Relaxed structures: P-3m1 ZrTe2(0001) on Imma Zn2SnO4(011) [spinel (111)]

9 cells of ZrTe2(0001) on 4 of Zn2SnO4(011), with [2-1-10] along [100]; the film is strained by +3.0% and +0.0% in the plane and −1.8% along its normal. The learned potential PET-MAD placed the film on the substrate, for up to three pairs of terminations. DFT then relaxed up to 6 Å on each side of the interface, with the rest of the substrate held and the rest of the film rigid, and the same atoms of each slab alone.

The interface (160 O, 40 Sn, 36 Te, 80 Zn and 18 Zr atoms), relaxed in r2SCAN+rVV10:
334
Lattice="-11.9688 0 0 -5.9844 -10.6713 0 0 0 51.2" pbc="T T F"
O -12.315 -7.515 6.673
O -6.331 -7.515 6.673
O -9.356 -2.183 6.692
O -3.371 -2.183 6.692
O -15.294 -9.51 6.82
O -9.31 -9.51 6.82
O -12.354 -4.184 6.81
O -6.369 -4.184 6.81
Zn -10.823 -3.14 7.442
Zn -4.838 -3.14 7.442
Zn -13.743 -8.484 7.52
Zn -7.759 -8.484 7.52
Zn -16.726 -8.491 7.841
Zn -10.741 -8.491 7.841
Sn -12.176 -5.899 7.878
Sn -6.192 -5.899 7.878
Zn -7.779 -3.176 7.856
Zn -1.795 -3.176 7.856
Sn -9.174 -0.553 7.879
Sn -3.19 -0.553 7.879
O -13.615 -10.139 8.919
O -7.63 -10.139 8.919
O -15.005 -7.647 8.936
O -9.02 -7.647 8.936
O -10.637 -4.835 8.904
O -4.652 -4.835 8.904
O -11.96 -2.314 8.938
O -5.975 -2.314 8.938
O -16.488 -10.201 9.117
O -10.503 -10.201 9.117
O -11.861 -7.439 9.149
O -5.876 -7.439 9.149
O -13.5 -4.866 9.122
O -7.516 -4.866 9.122
O -8.764 -2.048 9.159
O -2.779 -2.048 9.159
Zn -15.115 -5.853 9.786
Zn -9.13 -5.853 9.786
Zn -12.124 -0.519 9.779
Zn -6.14 -0.519 9.779
Sn -14.969 -9.222 10.262
Sn -8.985 -9.222 10.262
Sn -11.968 -3.887 10.256
Sn -5.984 -3.887 10.256
Zn -11.973 -7.317 11.031
Zn -5.988 -7.317 11.031
Zn -8.976 -1.981 11.037
Zn -2.991 -1.981 11.037
O -16.34 -8.348 11.599
O -13.584 -8.338 11.582
O -10.356 -8.348 11.599
O -7.599 -8.338 11.582
O -11.961 -5.444 11.596
O -5.976 -5.444 11.596
O -13.34 -3.016 11.599
O -10.586 -3.004 11.58
O -7.356 -3.016 11.599
O -4.602 -3.004 11.58
O -8.975 -0.107 11.601
O -2.991 -0.107 11.601
O -14.983 -5.709 11.743
O -8.999 -5.709 11.743
O -11.994 -0.377 11.74
O -6.009 -0.377 11.74
Zn -16.457 -10.086 12.847
Zn -13.465 -10.086 12.847
Zn -10.473 -10.086 12.847
Zn -7.481 -10.086 12.847
Sn -14.961 -7.419 12.847
Sn -8.977 -7.419 12.847
Zn -13.465 -4.751 12.847
Zn -10.473 -4.751 12.847
Zn -7.481 -4.751 12.847
Zn -4.488 -4.751 12.847
Sn -11.969 -2.083 12.847
Sn -5.984 -2.083 12.847
O -14.961 -9.134 13.953
O -8.977 -9.134 13.953
O -11.969 -3.799 13.953
O -5.984 -3.799 13.953
O -11.969 -9.34 14.101
O -5.984 -9.34 14.101
O -13.562 -6.503 14.109
O -10.376 -6.503 14.109
O -7.577 -6.503 14.109
O -4.391 -6.503 14.109
O -8.977 -4.005 14.101
O -2.992 -4.005 14.101
O -10.57 -1.167 14.109
O -7.384 -1.167 14.109
O -4.585 -1.167 14.109
O -1.399 -1.167 14.109
Zn -11.969 -7.499 14.826
Zn -5.984 -7.499 14.826
Zn -8.977 -2.164 14.826
Zn -2.992 -2.164 14.826
Sn -14.961 -5.597 15.378
Sn -8.977 -5.597 15.378
Sn -11.969 -0.261 15.378
Sn -5.984 -0.261 15.378
Zn -14.961 -9.03 15.929
Zn -8.977 -9.03 15.929
Zn -11.969 -3.694 15.929
Zn -5.984 -3.694 15.929
O -16.554 -10.026 16.646
O -13.368 -10.026 16.646
O -10.57 -10.026 16.646
O -7.384 -10.026 16.646
O -13.562 -4.69 16.646
O -10.376 -4.69 16.646
O -7.577 -4.69 16.646
O -4.391 -4.69 16.646
O -14.961 -7.189 16.654
O -8.977 -7.189 16.654
O -11.969 -1.853 16.654
O -5.984 -1.853 16.654
O -11.969 -7.395 16.802
O -5.984 -7.395 16.802
O -8.977 -2.059 16.802
O -2.992 -2.059 16.802
Sn -11.969 -9.11 17.908
Sn -5.984 -9.11 17.908
Zn -13.465 -6.442 17.908
Zn -10.473 -6.442 17.908
Zn -7.481 -6.442 17.908
Zn -4.488 -6.442 17.908
Sn -8.977 -3.775 17.908
Sn -2.992 -3.775 17.908
Zn -10.473 -1.107 17.908
Zn -7.481 -1.107 17.908
Zn -4.488 -1.107 17.908
Zn -1.496 -1.107 17.908
O -14.961 -5.49 19.013
O -8.977 -5.49 19.013
O -11.969 -0.154 19.013
O -5.984 -0.154 19.013
O -16.554 -8.195 19.169
O -13.368 -8.195 19.169
O -10.57 -8.195 19.169
O -7.384 -8.195 19.169
O -11.969 -5.696 19.161
O -5.984 -5.696 19.161
O -13.562 -2.859 19.169
O -10.376 -2.859 19.169
O -7.578 -2.859 19.169
O -4.391 -2.859 19.169
O -8.977 -0.36 19.161
O -2.992 -0.36 19.161
Zn -14.961 -9.191 19.887
Zn -8.977 -9.191 19.887
Zn -11.969 -3.855 19.887
Zn -5.984 -3.855 19.887
Sn -11.969 -7.288 20.438
Sn -5.984 -7.288 20.438
Sn -8.977 -1.953 20.438
Sn -2.992 -1.953 20.438
Zn -14.961 -5.386 20.989
Zn -8.977 -5.386 20.989
Zn -11.969 -0.05 20.989
Zn -5.984 -0.05 20.989
O -11.969 -8.88 21.715
O -5.984 -8.88 21.715
O -13.368 -6.382 21.706
O -10.57 -6.382 21.706
O -7.384 -6.382 21.706
O -4.585 -6.382 21.706
O -8.977 -3.545 21.715
O -2.992 -3.545 21.715
O -10.376 -1.046 21.706
O -7.578 -1.046 21.706
O -4.391 -1.046 21.706
O -1.593 -1.046 21.706
O -14.961 -9.086 21.863
O -8.977 -9.086 21.863
O -11.969 -3.751 21.863
O -5.984 -3.751 21.863
Zn -16.457 -8.134 22.968
Zn -13.465 -8.134 22.968
Zn -10.473 -8.134 22.968
Zn -7.481 -8.134 22.968
Sn -11.969 -5.466 22.968
Sn -5.984 -5.466 22.968
Zn -13.465 -2.798 22.968
Zn -10.473 -2.798 22.968
Zn -7.481 -2.798 22.968
Zn -4.488 -2.798 22.968
Sn -8.977 -0.131 22.968
Sn -2.992 -0.131 22.968
O -11.969 -7.182 24.073
O -5.984 -7.182 24.073
O -8.977 -1.846 24.073
O -2.992 -1.846 24.073
O -16.36 -9.886 24.23
O -13.562 -9.886 24.23
O -10.376 -9.886 24.23
O -7.578 -9.886 24.23
O -14.961 -7.388 24.222
O -8.977 -7.388 24.222
O -13.368 -4.551 24.23
O -10.57 -4.551 24.23
O -7.384 -4.551 24.23
O -4.585 -4.551 24.23
O -11.969 -2.052 24.222
O -5.984 -2.052 24.222
Zn -14.961 -5.547 24.947
Zn -8.977 -5.547 24.947
Zn -11.969 -0.211 24.947
Zn -5.984 -0.211 24.947
Sn -14.961 -8.98 25.498
Sn -8.977 -8.98 25.498
Sn -11.969 -3.644 25.498
Sn -5.984 -3.644 25.498
Zn -11.969 -7.077 26.049
Zn -5.984 -7.077 26.049
Zn -8.977 -1.742 26.049
Zn -2.992 -1.742 26.049
O -9.018 -10.586 26.745
O -10.371 -8.057 26.745
O -13.357 -2.717 26.718
O -14.995 -10.593 26.756
O -16.341 -8.065 26.805
O -13.57 -8.085 26.782
O -7.574 -8.079 26.772
O -12.006 -5.25 26.756
O -6.006 -5.255 26.759
O -4.579 -2.756 26.779
O -10.552 -2.749 26.753
O -7.358 -2.728 26.799
O -8.989 -5.468 26.93
O -5.932 -0.198 26.943
O -11.95 -0.109 26.908
O -14.905 -5.523 26.956
Zn -13.519 -9.934 27.927
Zn -10.568 -9.767 27.949
Zn -7.539 -9.91 27.961
Zn -16.549 -9.782 28.008
Zn -10.538 -4.585 27.995
Zn -4.512 -4.582 27.975
Zn -7.552 -4.465 27.984
Zn -13.572 -4.389 27.952
Sn -11.936 -1.837 28.008
Sn -8.966 -7.177 28.059
Sn -14.878 -7.194 28.166
Sn -5.885 -1.862 28.153
O -12.149 -9.036 29.047
O -9.032 -8.959 29.034
O -12.009 -3.602 29.015
O -15.055 -8.979 29.135
O -3.126 -3.657 29.106
O -6.045 -3.642 29.11
O -9.076 -3.724 29.221
O -1.375 -0.968 29.163
O -7.367 -0.931 29.248
O -6.14 -9.078 29.271
O -10.34 -6.295 29.308
O -4.36 -6.257 29.272
O -7.655 -6.255 29.372
O -10.664 -0.925 29.381
Zn -5.981 -7.203 29.526
Zn -8.993 -1.858 29.521
O -13.615 -6.289 29.681
O -4.693 -0.914 29.685
Zn -11.814 -7.353 30.067
Zn -2.776 -1.898 30.267
Sn -6.269 -10.592 30.638
Sn -12.112 -10.343 30.6
Sn -2.979 -4.959 30.647
Sn -9.143 -5.148 30.668
Zn -9.243 -9.449 30.936
Zn -15.218 -9.643 30.989
Zn -6.08 -4.292 30.953
Zn -12.12 -3.867 30.98
O -10.961 -8.821 31.354
O -1.906 -3.399 31.416
O -2.097 -0.141 31.466
O -10.819 -4.952 31.652
O -13.648 -10.297 31.759
O -16.863 -9.964 31.82
O -4.537 -4.93 31.774
O -7.694 -4.603 31.807
Te -11.746 -1.942 34.22
Te -3.791 -1.948 34.236
Te -15.727 -9.02 34.345
Te -7.77 -9.008 34.289
Te -13.762 -5.522 34.262
Te -7.763 -1.961 34.287
Te -11.764 -9.036 34.361
Te -9.728 -5.525 34.37
Te -5.801 -5.505 34.362
Zr -11.752 -4.298 36.001
Zr -3.795 -4.288 36.025
Zr -9.744 -0.732 36.01
Zr -5.778 -0.735 36.022
Zr -1.784 -0.733 35.969
Zr -9.764 -7.856 36.099
Zr -13.738 -7.849 36.095
Zr -5.763 -7.832 36.075
Zr -7.768 -4.298 36.101
Te -5.787 -10.233 37.743
Te -1.78 -3.078 37.724
Te -13.759 -10.231 37.788
Te -9.742 -10.244 37.77
Te -7.765 -6.663 37.842
Te -11.764 -6.612 37.806
Te -3.771 -6.623 37.803
Te -9.796 -3.073 37.769
Te -5.755 -3.076 37.792
Te -15.75 -8.995 40.968
Te -11.76 -8.995 40.968
Te -7.771 -8.995 40.968
Te -13.755 -5.438 40.968
Te -9.766 -5.438 40.968
Te -5.776 -5.438 40.968
Te -11.76 -1.881 40.968
Te -7.771 -1.881 40.968
Te -3.781 -1.881 40.968
Zr -13.758 -7.788 42.704
Zr -9.768 -7.788 42.704
Zr -5.779 -7.788 42.704
Zr -11.763 -4.231 42.704
Zr -7.774 -4.231 42.704
Zr -3.784 -4.231 42.704
Zr -9.768 -0.673 42.704
Zr -5.779 -0.673 42.704
Zr -1.789 -0.673 42.704
Te -13.754 -10.149 44.444
Te -9.765 -10.149 44.444
Te -5.775 -10.149 44.444
Te -11.76 -6.591 44.444
Te -7.77 -6.591 44.444
Te -3.78 -6.591 44.444
Te -9.765 -3.034 44.444
Te -5.775 -3.034 44.444
Te -1.786 -3.034 44.444

The strained slab of P-3m1 ZrTe2(0001) alone (36 Te and 18 Zr atoms), relaxed in r2SCAN+rVV10:
54
Lattice="-11.9688 0 0 -5.9844 -10.6713 0 0 0 24" pbc="T T F"
Te -15.763 -9.046 6.904
Te -11.774 -9.045 6.904
Te -7.785 -9.045 6.904
Te -13.769 -5.488 6.904
Te -9.78 -5.488 6.904
Te -5.79 -5.488 6.904
Te -11.775 -1.931 6.904
Te -7.784 -1.931 6.903
Te -3.795 -1.931 6.904
Zr -13.769 -7.845 8.643
Zr -9.779 -7.848 8.643
Zr -5.79 -7.847 8.642
Zr -11.774 -4.29 8.642
Zr -7.785 -4.29 8.643
Zr -3.795 -4.29 8.642
Zr -9.78 -0.732 8.642
Zr -5.792 -0.733 8.641
Zr -1.801 -0.733 8.642
Te -13.767 -10.197 10.376
Te -9.779 -10.197 10.377
Te -5.787 -10.197 10.376
Te -11.772 -6.641 10.376
Te -7.782 -6.64 10.375
Te -3.793 -6.641 10.377
Te -9.778 -3.084 10.376
Te -5.788 -3.083 10.376
Te -1.798 -3.083 10.376
Te -15.754 -8.992 13.621
Te -11.764 -8.992 13.621
Te -7.774 -8.992 13.621
Te -13.759 -5.435 13.621
Te -9.769 -5.435 13.621
Te -5.78 -5.435 13.621
Te -11.764 -1.878 13.621
Te -7.774 -1.878 13.621
Te -3.785 -1.878 13.621
Zr -13.762 -7.785 15.357
Zr -9.772 -7.785 15.357
Zr -5.783 -7.785 15.357
Zr -11.767 -4.228 15.357
Zr -7.777 -4.228 15.357
Zr -3.788 -4.228 15.357
Zr -9.772 -0.671 15.357
Zr -5.783 -0.671 15.357
Zr -1.793 -0.671 15.357
Te -13.758 -10.146 17.097
Te -9.768 -10.146 17.097
Te -5.779 -10.146 17.097
Te -11.763 -6.589 17.097
Te -7.774 -6.589 17.097
Te -3.784 -6.589 17.097
Te -9.769 -3.032 17.097
Te -5.779 -3.032 17.097
Te -1.789 -3.032 17.097

The interface (160 O, 40 Sn, 36 Te, 80 Zn and 18 Zr atoms), relaxed in r2SCAN+rVV10:
334
Lattice="-11.9688 0 0 -5.9844 -10.6713 0 0 0 51.2" pbc="T T F"
O -11.584 -7.506 6.623
O -5.6 -7.506 6.623
O -8.594 -2.173 6.627
O -2.609 -2.173 6.627
O -14.585 -9.511 6.758
O -8.601 -9.511 6.758
O -11.594 -4.175 6.762
O -5.61 -4.175 6.762
Zn -16.124 -8.473 7.418
Zn -10.139 -8.473 7.418
Zn -13.128 -3.136 7.414
Zn -7.144 -3.136 7.414
Zn -13.17 -8.504 7.8
Zn -7.185 -8.504 7.8
Sn -11.758 -5.894 7.824
Sn -5.774 -5.894 7.824
Zn -10.179 -3.171 7.805
Zn -4.195 -3.171 7.805
Sn -8.767 -0.557 7.824
Sn -2.782 -0.557 7.824
O -16.295 -10.146 8.849
O -10.31 -10.146 8.849
O -13.303 -4.812 8.847
O -7.318 -4.812 8.847
O -14.948 -7.645 8.887
O -8.963 -7.645 8.887
O -11.96 -2.309 8.888
O -5.976 -2.309 8.888
O -13.429 -10.207 9.068
O -7.445 -10.207 9.068
O -12.138 -7.411 9.095
O -6.153 -7.411 9.095
O -10.437 -4.873 9.07
O -4.452 -4.873 9.07
O -9.156 -2.072 9.096
O -3.171 -2.072 9.096
Zn -14.798 -5.852 9.728
Zn -8.814 -5.852 9.728
Zn -11.806 -0.516 9.727
Zn -5.822 -0.516 9.727
Sn -14.952 -9.221 10.205
Sn -8.968 -9.221 10.205
Sn -11.961 -3.886 10.205
Sn -5.977 -3.886 10.205
Zn -11.969 -7.319 10.976
Zn -5.985 -7.319 10.976
Zn -8.978 -1.985 10.978
Zn -2.993 -1.985 10.978
O -16.343 -8.339 11.522
O -13.585 -8.348 11.548
O -10.358 -8.339 11.522
O -7.601 -8.348 11.548
O -11.976 -5.446 11.541
O -5.992 -5.446 11.541
O -13.35 -3.002 11.523
O -10.594 -3.014 11.547
O -7.365 -3.002 11.523
O -4.61 -3.014 11.547
O -8.984 -0.111 11.54
O -3 -0.111 11.54
O -14.939 -5.71 11.686
O -8.955 -5.71 11.686
O -11.947 -0.374 11.686
O -5.962 -0.374 11.686
Zn -16.457 -10.086 12.791
Zn -13.465 -10.086 12.791
Zn -10.473 -10.086 12.791
Zn -7.481 -10.086 12.791
Sn -14.961 -7.419 12.791
Sn -8.977 -7.419 12.791
Zn -13.465 -4.751 12.791
Zn -10.473 -4.751 12.791
Zn -7.481 -4.751 12.791
Zn -4.488 -4.751 12.791
Sn -11.969 -2.083 12.791
Sn -5.984 -2.083 12.791
O -14.961 -9.134 13.896
O -8.977 -9.134 13.896
O -11.969 -3.799 13.896
O -5.984 -3.799 13.896
O -11.969 -9.34 14.045
O -5.984 -9.34 14.045
O -8.977 -4.005 14.045
O -2.992 -4.005 14.045
O -13.562 -6.503 14.053
O -10.376 -6.503 14.053
O -7.577 -6.503 14.053
O -4.391 -6.503 14.053
O -10.57 -1.167 14.053
O -7.384 -1.167 14.053
O -4.585 -1.167 14.053
O -1.399 -1.167 14.053
Zn -11.969 -7.499 14.77
Zn -5.984 -7.499 14.77
Zn -8.977 -2.164 14.77
Zn -2.992 -2.164 14.77
Sn -14.961 -5.597 15.321
Sn -8.977 -5.597 15.321
Sn -11.969 -0.261 15.321
Sn -5.984 -0.261 15.321
Zn -14.961 -9.03 15.872
Zn -8.977 -9.03 15.872
Zn -11.969 -3.694 15.872
Zn -5.984 -3.694 15.872
O -16.554 -10.026 16.59
O -13.368 -10.026 16.59
O -10.57 -10.026 16.59
O -7.384 -10.026 16.59
O -14.961 -7.189 16.598
O -8.977 -7.189 16.598
O -13.562 -4.69 16.59
O -10.376 -4.69 16.59
O -7.577 -4.69 16.59
O -4.391 -4.69 16.59
O -11.969 -1.853 16.598
O -5.984 -1.853 16.598
O -11.969 -7.395 16.746
O -5.984 -7.395 16.746
O -8.977 -2.059 16.746
O -2.992 -2.059 16.746
Sn -11.969 -9.11 17.852
Sn -5.984 -9.11 17.852
Zn -13.465 -6.442 17.852
Zn -10.473 -6.442 17.852
Zn -7.481 -6.442 17.852
Zn -4.488 -6.442 17.852
Sn -8.977 -3.775 17.852
Sn -2.992 -3.775 17.852
Zn -10.473 -1.107 17.852
Zn -7.481 -1.107 17.852
Zn -4.488 -1.107 17.852
Zn -1.496 -1.107 17.852
O -14.961 -5.49 18.957
O -8.977 -5.49 18.957
O -11.969 -0.154 18.957
O -5.984 -0.154 18.957
O -16.554 -8.195 19.113
O -13.368 -8.195 19.113
O -10.57 -8.195 19.113
O -7.384 -8.195 19.113
O -11.969 -5.696 19.105
O -5.984 -5.696 19.105
O -13.562 -2.859 19.113
O -10.376 -2.859 19.113
O -7.578 -2.859 19.113
O -4.391 -2.859 19.113
O -8.977 -0.36 19.105
O -2.992 -0.36 19.105
Zn -14.961 -9.191 19.831
Zn -8.977 -9.191 19.831
Zn -11.969 -3.855 19.831
Zn -5.984 -3.855 19.831
Sn -11.969 -7.288 20.382
Sn -5.984 -7.288 20.382
Sn -8.977 -1.953 20.382
Sn -2.992 -1.953 20.382
Zn -14.961 -5.386 20.933
Zn -8.977 -5.386 20.933
Zn -11.969 -0.05 20.933
Zn -5.984 -0.05 20.933
O -11.969 -8.88 21.658
O -5.984 -8.88 21.658
O -13.368 -6.382 21.65
O -10.57 -6.382 21.65
O -7.384 -6.382 21.65
O -4.585 -6.382 21.65
O -8.977 -3.545 21.658
O -2.992 -3.545 21.658
O -10.376 -1.046 21.65
O -7.578 -1.046 21.65
O -4.391 -1.046 21.65
O -1.593 -1.046 21.65
O -14.961 -9.086 21.806
O -8.977 -9.086 21.806
O -11.969 -3.751 21.806
O -5.984 -3.751 21.806
Zn -16.457 -8.134 22.912
Zn -13.465 -8.134 22.912
Zn -10.473 -8.134 22.912
Zn -7.481 -8.134 22.912
Sn -11.969 -5.466 22.912
Sn -5.984 -5.466 22.912
Zn -13.465 -2.798 22.912
Zn -10.473 -2.798 22.912
Zn -7.481 -2.798 22.912
Zn -4.488 -2.798 22.912
Sn -8.977 -0.131 22.912
Sn -2.992 -0.131 22.912
O -11.969 -7.182 24.017
O -5.984 -7.182 24.017
O -8.977 -1.846 24.017
O -2.992 -1.846 24.017
O -16.36 -9.886 24.174
O -13.562 -9.886 24.174
O -10.376 -9.886 24.174
O -7.578 -9.886 24.174
O -14.961 -7.388 24.166
O -8.977 -7.388 24.166
O -13.368 -4.551 24.174
O -10.57 -4.551 24.174
O -7.384 -4.551 24.174
O -4.585 -4.551 24.174
O -11.969 -2.052 24.166
O -5.984 -2.052 24.166
Zn -14.961 -5.547 24.891
Zn -8.977 -5.547 24.891
Zn -11.969 -0.211 24.891
Zn -5.984 -0.211 24.891
Sn -14.961 -8.98 25.442
Sn -8.977 -8.98 25.442
Sn -11.969 -3.644 25.442
Sn -5.984 -3.644 25.442
Zn -11.969 -7.077 25.993
Zn -5.984 -7.077 25.993
Zn -8.977 -1.742 25.993
Zn -2.992 -1.742 25.993
O -14.943 -10.579 26.712
O -9.006 -10.584 26.683
O -16.361 -8.097 26.721
O -13.562 -8.058 26.722
O -10.362 -8.059 26.715
O -7.541 -8.098 26.676
O -11.974 -5.239 26.72
O -6.013 -5.244 26.678
O -13.363 -2.754 26.722
O -10.556 -2.727 26.715
O -7.375 -2.718 26.715
O -4.562 -2.75 26.694
O -14.964 -5.363 26.905
O -8.993 -5.391 26.851
O -5.987 -0.056 26.861
O -11.953 -0.033 26.9
Zn -7.547 -9.941 27.934
Sn -8.892 -7.131 27.909
Sn -5.921 -1.785 27.933
Zn -16.394 -9.874 28.012
Zn -13.44 -9.822 27.976
Zn -10.475 -9.789 28.04
Sn -14.983 -7.128 27.97
Zn -4.565 -4.576 27.959
Zn -10.47 -4.532 27.973
Zn -7.498 -4.439 28.006
Sn -11.963 -1.813 27.955
Zn -13.466 -4.491 28.085
O -14.952 -8.876 29.036
O -8.89 -8.863 28.962
O -11.919 -3.554 29.038
O -5.942 -3.515 28.979
O -4.441 -6.279 29.136
O -7.588 -6.119 29.128
O -1.416 -0.967 29.106
O -10.347 -6.333 29.18
O -13.609 -6.186 29.212
O -7.398 -0.96 29.181
O -10.625 -0.826 29.213
O -4.626 -0.795 29.194
O -11.956 -9.12 29.385
O -8.964 -3.782 29.421
Zn -12.029 -7.217 29.487
Zn -9.054 -1.883 29.517
O -3.052 -3.641 29.918
O -6.2 -8.997 30.228
Zn -3.138 -1.602 30.262
Zn -6.189 -6.876 30.44
Sn -9.044 -5.539 30.621
Sn -3.423 -5.435 30.733
Sn -6.143 -0.155 30.652
Sn -0.376 -0.245 30.761
Zn -8.32 -8.826 30.864
Zn -14.479 -8.617 30.958
Zn -11.392 -3.415 30.954
Zn -5.664 -3.444 30.95
O -2.347 -0.044 31.332
O -5.35 -5.253 31.376
O -8.051 -7.033 31.505
O -5.389 -1.725 31.582
O -13.535 -10.024 31.711
O -14.792 -6.96 31.745
O -10.499 -4.871 31.702
O -11.631 -1.742 31.736
Te -5.406 -7.329 34.236
Te -7.419 -3.743 34.194
Te -3.378 -3.743 34.199
Te -13.35 -7.306 34.315
Te -9.41 -7.309 34.316
Te -11.393 -3.712 34.344
Te -9.41 -0.181 34.262
Te -1.374 -0.168 34.316
Te -5.382 -0.135 34.283
Zr -5.4 -4.958 35.931
Zr -15.361 -8.502 36.003
Zr -7.391 -8.492 36.038
Zr -13.368 -4.961 36.025
Zr -9.398 -4.95 36.013
Zr -7.394 -1.367 35.969
Zr -3.397 -1.371 35.992
Zr -11.381 -8.496 36.087
Zr -11.377 -1.372 36.085
Te -15.401 -6.131 37.726
Te -7.368 -6.115 37.733
Te -5.397 -2.607 37.683
Te -17.354 -9.672 37.787
Te -13.393 -9.727 37.766
Te -9.372 -9.721 37.781
Te -11.377 -6.122 37.791
Te -13.406 -2.588 37.763
Te -9.347 -2.586 37.75
Te -13.372 -7.339 40.96
Te -9.382 -7.339 40.96
Te -5.393 -7.339 40.96
Te -11.377 -3.782 40.96
Te -7.388 -3.782 40.96
Te -3.398 -3.782 40.96
Te -9.382 -0.225 40.96
Te -5.393 -0.225 40.96
Te -1.403 -0.225 40.96
Zr -15.37 -8.546 42.696
Zr -11.38 -8.546 42.696
Zr -7.39 -8.546 42.696
Zr -13.375 -4.989 42.696
Zr -9.385 -4.989 42.696
Zr -5.396 -4.989 42.696
Zr -11.38 -1.432 42.696
Zr -7.39 -1.432 42.696
Zr -3.401 -1.432 42.696
Te -17.361 -9.742 44.436
Te -13.371 -9.742 44.436
Te -9.382 -9.742 44.436
Te -15.366 -6.185 44.436
Te -11.376 -6.185 44.436
Te -7.387 -6.185 44.436
Te -13.371 -2.628 44.436
Te -9.382 -2.628 44.436
Te -5.392 -2.628 44.436
